Computed properties of Ti3Se2SH6 (Cm)

Ti3Se2SH6 was derived from TiSeH2 (R3m; itself a constructed crystal) by replacing 33.3% of the Se by S in an ordered pattern.

Structure relaxed by r2SCAN in our DFT code. Relaxed separately: the hybrid HSE06 (our DFT code) and PBEsol (our DFT code).

Computing times, on virtual CPUs of a shared AMD EPYC server
Method | k-points | One run
r2SCAN (our DFT code) | 7×7×7 | 1.7 min on 1 CPU
PBEsol (our DFT code) | 7×7×7 | 52 s on 1 CPU
MS-PBEl (VASP) | 7×7×7 | not given
r2SCAN+SOC (our DFT code) | 7×7×7 | 2.2 min on 2 CPUs
HISS (our DFT code) | 7×7×7 | 82 s on 6 CPUs
HSE06 (our DFT code) | 7×7×7 | 86 s on 6 CPUs
RPA@r2SCAN (VASP) | n/a | not given
One run is the wall time to compute the 12-atom cell from scratch, at fixed geometry with those k-points, plus any analysis of its bands, orbitals and charges, which differs between methods. The RPA's time for a cell covers about twenty starts of its program, on the primitive cell and several k-meshes, which count as one run.

The formation energy's elemental references include the S8 molecule. HSE06 tends to make a metal's bands too wide and its moments too large, so a GGA is often nearer to measurement. The density of states is a broadened average over interpolated bands, and can be 20% or more from the value at the Fermi level itself.

Property | r2SCAN | HSE06 | PBEsol
Formation energy (eV/atom) | −0.694 | −0.693 | −0.729
Volume per atom (Å³) | 9.99 | 9.78 | 9.62
Bulk modulus (GPa) | n/a | 118 | 120
Density of states within 0.4 eV of E_F (states/eV per atom) | 0.20 | 0.15 | 0.20
Shear modulus (GPa) | n/a | 86 | 88

It has no band gap in r2SCAN, and the states at the Fermi level are mainly Ti d. It has none in HISS or HSE06 either.

At 0 K, r2SCAN finds no imaginary vibration at the zone centre. Its r2SCAN energy of mixing from TiSeH2 and TiSH2 in the R3m structure is +5 meV/atom. The RPA's numerical error is about 5 meV per atom in a crystal with a clear gap and 15 in one without, or at times three times that, so it doesn't resolve smaller differences. In RPA@r2SCAN (VASP), at the r2SCAN geometry, this crystal's formation energy from the elements is −0.617 eV/atom, and its energy of mixing from TiSeH2 and TiSH2 in the R3m structure is 9.3 meV/atom.

The crystal is monoclinic (Cm). Its primitive cell in extended XYZ format, in Å:
12
Lattice="0 -1.8782 4.3607 -4.8802 2.8173 0 -4.8802 -2.8173 0" pbc="T T T"
H -4.88 0.951 0.312
H -3.245 -1.884 0.311
H -6.516 -1.884 0.311
H -1.627 -0.938 0.707
H -4.88 -0.94 0.739
H -8.134 -0.938 0.707
Ti -4.88 -4.671 4.354
Ti -3.277 -1.891 4.322
Ti -6.483 -1.891 4.322
S -4.88 -2.824 2.709
Se -3.259 0.004 2.629
Se -6.501 0.004 2.629